Relaxed structures: Pm-3m CoGa(110) on P2/c GdTaO4(001)

8 cells of CoGa(110) on 3 of GdTaO4(001), with [001] along [010]; the film is strained by −3.7% and −3.9% in the plane and +2.9% along its normal. The learned potential PET-MAD placed the film on the substrate, for up to three pairs of terminations. DFT then relaxed up to 6 Å on each side of the interface, with the rest of the substrate held and the rest of the film rigid, and the same atoms of each slab alone.

The interface (48 Co, 48 Ga, 21 Gd, 84 O and 21 Ta atoms), relaxed in r2SCAN+rVV10:
222
Lattice="0 5.4617 0 -15.4229 0 0 0 0 44.8" pbc="T T F"
O -15.173 2.74 7.212
O -10.032 2.74 7.212
O -4.891 2.74 7.212
O -12.047 5.14 7.395
O -6.906 5.14 7.395
O -1.765 5.14 7.395
Gd -13.541 1.294 8.312
Gd -8.4 1.294 8.312
Gd -3.26 1.294 8.312
Ta -10.941 3.945 8.259
Ta -5.8 3.945 8.259
Ta -0.659 3.945 8.259
O -14.756 5.08 9.009
O -9.615 5.08 9.009
O -4.474 5.08 9.009
O -12.261 2.975 9.349
O -7.12 2.975 9.349
O -1.979 2.975 9.349
O -14.933 2.45 9.815
O -9.792 2.45 9.815
O -4.651 2.45 9.815
O -12.327 0.409 10.079
O -7.186 0.409 10.079
O -2.045 0.409 10.079
Ta -11.141 1.624 10.904
Ta -6 1.624 10.904
Ta -0.859 1.624 10.904
Gd -13.729 4.163 10.894
Gd -8.588 4.163 10.894
Gd -3.448 4.163 10.894
O -15.132 0.396 11.702
O -9.991 0.396 11.702
O -4.85 0.396 11.702
O -12.494 2.407 12.118
O -7.353 2.407 12.118
O -2.212 2.407 12.118
O -15.253 3.023 12.322
O -10.112 3.023 12.322
O -4.971 3.023 12.322
O -12.641 5.005 12.744
O -7.5 5.005 12.744
O -2.359 5.005 12.744
Gd -14.03 1.283 13.527
Gd -8.889 1.283 13.527
Gd -3.748 1.283 13.527
Ta -11.46 3.785 13.527
Ta -6.319 3.785 13.527
Ta -1.178 3.785 13.527
O -15.419 5.005 14.309
O -10.278 5.005 14.309
O -5.137 5.005 14.309
O -12.794 3.068 14.805
O -7.653 3.068 14.805
O -2.512 3.068 14.805
O -10.435 2.394 14.894
O -5.294 2.394 14.894
O -0.153 2.394 14.894
O -12.951 0.457 15.389
O -7.81 0.457 15.389
O -2.669 0.457 15.389
Ta -11.769 1.676 16.172
Ta -6.628 1.676 16.172
Ta -1.487 1.676 16.172
Gd -14.34 4.179 16.172
Gd -9.199 4.179 16.172
Gd -4.058 4.179 16.172
O -10.588 0.457 16.954
O -5.447 0.457 16.954
O -0.306 0.457 16.954
O -13.103 2.394 17.449
O -7.962 2.394 17.449
O -2.821 2.394 17.449
O -10.745 3.068 17.539
O -5.604 3.068 17.539
O -0.463 3.068 17.539
O -13.26 5.005 18.034
O -8.119 5.005 18.034
O -2.978 5.005 18.034
Gd -14.649 1.283 18.817
Gd -9.508 1.283 18.817
Gd -4.367 1.283 18.817
Ta -12.079 3.785 18.817
Ta -6.938 3.785 18.817
Ta -1.797 3.785 18.817
O -10.897 5.005 19.599
O -5.756 5.005 19.599
O -0.615 5.005 19.599
O -13.419 3.033 20.046
O -3.13 3.049 20.035
O -8.283 3.072 20.081
O -5.933 2.352 20.176
O -0.756 2.398 20.219
O -11.044 2.425 20.262
O -13.532 0.413 20.664
O -8.446 0.445 20.712
O -3.26 0.464 20.66
Gd -4.614 4.221 21.388
Ta -12.405 1.649 21.476
Ta -7.286 1.687 21.474
Ta -2.075 1.667 21.469
Gd -14.93 4.156 21.475
Gd -9.833 4.176 21.532
O -0.976 0.375 22.278
O -11.206 0.456 22.306
O -6.271 0.377 22.445
O -13.729 2.453 22.605
O -3.447 2.536 22.565
O -8.546 2.472 22.694
O -6.08 3.128 22.697
O -1.02 2.95 22.896
O -11.324 3.028 23.058
O -13.817 5.09 23.346
O -3.708 5.146 23.365
O -8.817 4.998 23.517
Ta -2.394 3.93 23.949
Ta -7.17 4.156 23.938
Gd -15.149 1.251 24.145
Gd -10.066 1.306 24.151
Gd -4.982 1.511 24.173
Ta -12.624 3.933 24.206
O -1.097 4.936 24.788
O -11.426 5.177 24.969
O -6.287 5.335 25.049
O -6.911 2.683 25.078
O -3.164 2.727 25.12
O -13.829 2.815 25.145
Ga -0.92 4.182 26.88
Ga -12.532 1.342 27.017
Co -14.495 2.735 27.027
Co -6.665 2.682 27.041
Ga -8.708 4.011 26.991
Co -10.6 5.399 26.973
Co -6.774 5.394 27.03
Ga -8.682 1.335 27.053
Ga -0.947 1.332 27.103
Co -10.62 2.665 27.135
Co -2.821 2.739 27.131
Ga -4.762 4.099 27.139
Ga -4.759 1.306 27.234
Ga -12.534 4.066 27.223
Co -14.409 0.01 27.278
Co -2.877 5.442 27.341
Ga -10.585 1.319 29.114
Ga -6.745 1.328 29.113
Ga -10.581 4.063 29.125
Ga -6.746 4.059 29.105
Ga -14.438 1.362 29.175
Ga -2.869 1.36 29.218
Co -8.657 2.693 29.193
Co -4.822 2.708 29.243
Co -0.938 2.719 29.195
Ga -14.444 4.065 29.171
Ga -2.868 4.063 29.209
Co -8.661 5.42 29.157
Co -12.507 2.69 29.25
Co -12.497 5.441 29.268
Co -4.832 5.428 29.301
Co -0.94 5.439 29.252
Ga -8.659 1.334 31.232
Ga -0.942 1.342 31.25
Co -14.439 2.707 31.245
Co -10.578 2.701 31.239
Co -6.74 2.702 31.228
Ga -8.658 4.066 31.234
Co -10.573 5.432 31.226
Co -6.744 5.432 31.231
Ga -12.504 1.338 31.27
Ga -4.815 1.343 31.274
Co -2.874 2.706 31.257
Ga -12.504 4.068 31.26
Ga -4.814 4.064 31.277
Ga -0.943 4.072 31.255
Co -14.435 5.436 31.261
Co -2.88 5.437 31.27
Ga -14.441 1.339 33.321
Ga -10.585 1.339 33.321
Ga -6.729 1.339 33.321
Ga -2.873 1.339 33.321
Co -12.513 2.704 33.292
Co -8.657 2.704 33.292
Co -4.801 2.704 33.292
Co -0.946 2.704 33.292
Ga -14.441 4.07 33.321
Ga -10.585 4.07 33.321
Ga -6.729 4.07 33.321
Ga -2.873 4.07 33.321
Co -12.513 5.435 33.292
Co -8.657 5.435 33.292
Co -4.801 5.435 33.292
Co -0.946 5.435 33.292
Co -14.443 2.704 35.322
Co -10.587 2.704 35.322
Co -6.732 2.704 35.322
Co -2.876 2.704 35.322
Co -14.443 5.434 35.322
Co -10.587 5.434 35.322
Co -6.732 5.434 35.322
Co -2.876 5.434 35.322
Ga -12.515 1.339 35.365
Ga -8.659 1.339 35.365
Ga -4.804 1.339 35.365
Ga -0.948 1.339 35.365
Ga -12.515 4.07 35.365
Ga -8.659 4.07 35.365
Ga -4.804 4.07 35.365
Ga -0.948 4.07 35.365
Co -12.519 2.706 37.289
Co -8.663 2.706 37.289
Co -4.808 2.706 37.289
Co -0.952 2.706 37.289
Co -12.519 5.437 37.289
Co -8.663 5.437 37.289
Co -4.808 5.437 37.289
Co -0.952 5.437 37.289
Ga -14.446 1.341 37.665
Ga -10.59 1.341 37.665
Ga -6.734 1.341 37.665
Ga -2.879 1.341 37.665
Ga -14.446 4.072 37.665
Ga -10.59 4.072 37.665
Ga -6.734 4.072 37.665
Ga -2.879 4.072 37.665

The strained slab of Pm-3m CoGa(110) alone (48 Co and 48 Ga atoms), relaxed in r2SCAN+rVV10:
96
Lattice="0 5.4617 0 -15.4229 0 0 0 0 24" pbc="T T F"
Ga -12.485 1.367 6.587
Ga -8.629 1.367 6.587
Ga -4.773 1.367 6.587
Ga -0.917 1.367 6.587
Ga -12.485 4.097 6.587
Ga -8.629 4.097 6.587
Ga -4.773 4.097 6.587
Ga -0.917 4.097 6.587
Co -14.413 0.001 6.974
Co -10.557 0.001 6.974
Co -6.701 0.001 6.974
Co -2.845 0.001 6.974
Co -14.413 2.732 6.974
Co -10.557 2.732 6.974
Co -6.701 2.732 6.974
Co -2.845 2.732 6.974
Co -12.483 0 8.938
Co -8.628 0 8.938
Co -4.772 0 8.938
Co -0.916 0 8.938
Ga -14.411 1.366 8.903
Ga -10.555 1.366 8.903
Ga -6.699 1.366 8.903
Ga -2.844 1.366 8.903
Co -12.483 2.731 8.938
Co -8.628 2.731 8.938
Co -4.772 2.731 8.938
Co -0.916 2.731 8.938
Ga -14.411 4.097 8.903
Ga -10.555 4.097 8.903
Ga -6.699 4.097 8.903
Ga -2.844 4.097 8.903
Co -14.411 0 10.981
Co -10.555 0 10.981
Co -6.699 0 10.981
Co -2.843 0 10.981
Ga -12.483 1.366 10.95
Ga -8.627 1.366 10.95
Ga -4.771 1.366 10.95
Ga -0.915 1.366 10.95
Co -14.411 2.731 10.981
Co -10.555 2.731 10.981
Co -6.699 2.731 10.981
Co -2.843 2.731 10.981
Ga -12.483 4.096 10.95
Ga -8.627 4.096 10.95
Ga -4.771 4.096 10.95
Ga -0.915 4.096 10.95
Co -12.482 0 13.006
Co -8.626 0 13.006
Co -4.771 0 13.006
Co -0.915 0 13.006
Ga -14.41 1.366 13.034
Ga -10.554 1.366 13.034
Ga -6.698 1.366 13.034
Ga -2.842 1.366 13.034
Co -12.482 2.731 13.006
Co -8.626 2.731 13.006
Co -4.771 2.731 13.006
Co -0.915 2.731 13.006
Ga -14.41 4.097 13.034
Ga -10.554 4.097 13.034
Ga -6.698 4.097 13.034
Ga -2.842 4.097 13.034
Co -14.412 0 15.035
Co -10.557 0 15.035
Co -6.701 0 15.035
Co -2.845 0 15.035
Co -14.412 2.731 15.035
Co -10.557 2.731 15.035
Co -6.701 2.731 15.035
Co -2.845 2.731 15.035
Ga -12.485 1.366 15.078
Ga -8.629 1.366 15.078
Ga -4.773 1.366 15.078
Ga -0.917 1.366 15.078
Ga -12.485 4.097 15.078
Ga -8.629 4.097 15.078
Ga -4.773 4.097 15.078
Ga -0.917 4.097 15.078
Co -12.488 0.002 17.002
Co -8.633 0.002 17.002
Co -4.777 0.002 17.002
Co -0.921 0.002 17.002
Co -12.488 2.733 17.002
Co -8.633 2.733 17.002
Co -4.777 2.733 17.002
Co -0.921 2.733 17.002
Ga -14.415 1.368 17.379
Ga -10.559 1.368 17.379
Ga -6.704 1.368 17.379
Ga -2.848 1.368 17.379
Ga -14.415 4.099 17.379
Ga -10.559 4.099 17.379
Ga -6.704 4.099 17.379
Ga -2.848 4.099 17.379
